Relaxed structures: SrSnTeO6

In SrSnTeO6, every Te atom was replaced by S, Se or W. Each began in the structure of SrSnTeO6, and the atoms and the lattice relaxed within its symmetry.

SrSnTeO6 (P312), relaxed in vdW-DF2 (VASP):
{"group": "P312", "cell": {"a": 5.487, "c": 5.41}, "sites": [["O", "6l", 0.3843, 0.0181, 0.7093], ["Sn", "1d", "1/3", "2/3", 0.5], ["Sr", "1a", 0, 0, 0], ["Te", "1f", "2/3", "1/3", 0.5]]}

SrSnTeO6 (P312), relaxed in PBE0-1/3 (our DFT code):
{"group": "P312", "cell": {"a": 5.286, "c": 5.364}, "sites": [["O", "6l", 0.3854, 0.0194, 0.7021], ["Sn", "1d", "1/3", "2/3", 0.5], ["Sr", "1a", 0, 0, 0], ["Te", "1f", "2/3", "1/3", 0.5]]}

SrSnSO6 (P312), relaxed in vdW-DF2 (VASP):
{"group": "P312", "cell": {"a": 5.179, "c": 5.35}, "sites": [["O", "6l", 0.4033, 0.0527, 0.6925], ["S", "1f", "2/3", "1/3", 0.5], ["Sn", "1d", "1/3", "2/3", 0.5], ["Sr", "1a", 0, 0, 0]]}

SrSnSO6 (P312), relaxed in PBE0-1/3 (our DFT code):
{"group": "P312", "cell": {"a": 4.982, "c": 5.278}, "sites": [["O", "6l", 0.4044, 0.0549, 0.6853], ["S", "1f", "2/3", "1/3", 0.5], ["Sn", "1d", "1/3", "2/3", 0.5], ["Sr", "1a", 0, 0, 0]]}

SrSnSO6 (P312), relaxed in HSE06 (our DFT code):
{"group": "P312", "cell": {"a": 5.005, "c": 5.292}, "sites": [["O", "6l", 0.4043, 0.0547, 0.6861], ["S", "1f", "2/3", "1/3", 0.5], ["Sn", "1d", "1/3", "2/3", 0.5], ["Sr", "1a", 0, 0, 0]]}

SrSnSeO6 (P312), relaxed in vdW-DF2 (VASP):
{"group": "P312", "cell": {"a": 5.336, "c": 5.413}, "sites": [["O", "6l", 0.3931, 0.0325, 0.7032], ["Se", "1f", "2/3", "1/3", 0.5], ["Sn", "1d", "1/3", "2/3", 0.5], ["Sr", "1a", 0, 0, 0]]}

SrSnSeO6 (P312), relaxed in PBE0-1/3 (our DFT code):
{"group": "P312", "cell": {"a": 5.116, "c": 5.344}, "sites": [["O", "6l", 0.3954, 0.0375, 0.6941], ["Se", "1f", "2/3", "1/3", 0.5], ["Sn", "1d", "1/3", "2/3", 0.5], ["Sr", "1a", 0, 0, 0]]}

SrSnSeO6 (P312), relaxed in HSE06 (our DFT code):
{"group": "P312", "cell": {"a": 5.14, "c": 5.361}, "sites": [["O", "6l", 0.3952, 0.0369, 0.695], ["Se", "1f", "2/3", "1/3", 0.5], ["Sn", "1d", "1/3", "2/3", 0.5], ["Sr", "1a", 0, 0, 0]]}

SrSnWO6 (P312), relaxed in PBEsol (our DFT code):
{"group": "P312", "cell": {"a": 5.337, "c": 5.258}, "sites": [["O", "6l", 0.3904, 0.0192, 0.709], ["Sn", "1d", "1/3", "2/3", 0.5], ["Sr", "1a", 0, 0, 0], ["W", "1f", "2/3", "1/3", 0.5]]}

SrSnWO6 (P312), relaxed in vdW-DF2 (VASP):
{"group": "P312", "cell": {"a": 5.494, "c": 5.333}, "sites": [["O", "6l", 0.3904, 0.02, 0.7094], ["Sn", "1d", "1/3", "2/3", 0.5], ["Sr", "1a", 0, 0, 0], ["W", "1f", "2/3", "1/3", 0.5]]}

SrSnWO6 (P312), relaxed in PBE0-1/3 (our DFT code):
{"group": "P312", "cell": {"a": 5.31, "c": 5.299}, "sites": [["O", "6l", 0.3922, 0.0185, 0.7044], ["Sn", "1d", "1/3", "2/3", 0.5], ["Sr", "1a", 0, 0, 0], ["W", "1f", "2/3", "1/3", 0.5]]}

SrSnWO6 (P312), relaxed in HSE06 (our DFT code):
{"group": "P312", "cell": {"a": 5.328, "c": 5.315}, "sites": [["O", "6l", 0.392, 0.0188, 0.7048], ["Sn", "1d", "1/3", "2/3", 0.5], ["Sr", "1a", 0, 0, 0], ["W", "1f", "2/3", "1/3", 0.5]]}

SrSnSeO6 (P312), held on the lattice of SrSnTeO6, relaxed in r2SCAN (our DFT code):
{"group": "P312", "cell": {"a": 5.319, "c": 5.366}, "sites": [["O", "6l", 0.3989, 0.0364, 0.6959], ["Se", "1f", "2/3", "1/3", 0.5], ["Sn", "1d", "1/3", "2/3", 0.5], ["Sr", "1a", 0, 0, 0]]}

SrSnSeO6 (P312), held on the lattice of SrSnTeO6, relaxed in PBEsol (our DFT code):
{"group": "P312", "cell": {"a": 5.326, "c": 5.341}, "sites": [["O", "6l", 0.3983, 0.0363, 0.6984], ["Se", "1f", "2/3", "1/3", 0.5], ["Sn", "1d", "1/3", "2/3", 0.5], ["Sr", "1a", 0, 0, 0]]}

SrSnSeO6 (P312), held on the lattice of SrSnTeO6, relaxed in vdW-DF2 (VASP):
{"group": "P312", "cell": {"a": 5.487, "c": 5.409}, "sites": [["O", "6l", 0.3962, 0.0328, 0.7026], ["Se", "1f", "2/3", "1/3", 0.5], ["Sn", "1d", "1/3", "2/3", 0.5], ["Sr", "1a", 0, 0, 0]]}

SrSnSeO6 (P312), held on the lattice of SrSnTeO6, relaxed in PBE0-1/3 (our DFT code):
{"group": "P312", "cell": {"a": 5.286, "c": 5.365}, "sites": [["O", "6l", 0.4007, 0.0382, 0.6921], ["Se", "1f", "2/3", "1/3", 0.5], ["Sn", "1d", "1/3", "2/3", 0.5], ["Sr", "1a", 0, 0, 0]]}

SrSnSeO6 (P312), held on the lattice of SrSnTeO6, relaxed in HSE06 (our DFT code):
{"group": "P312", "cell": {"a": 5.308, "c": 5.382}, "sites": [["O", "6l", 0.4003, 0.0377, 0.6932], ["Se", "1f", "2/3", "1/3", 0.5], ["Sn", "1d", "1/3", "2/3", 0.5], ["Sr", "1a", 0, 0, 0]]}
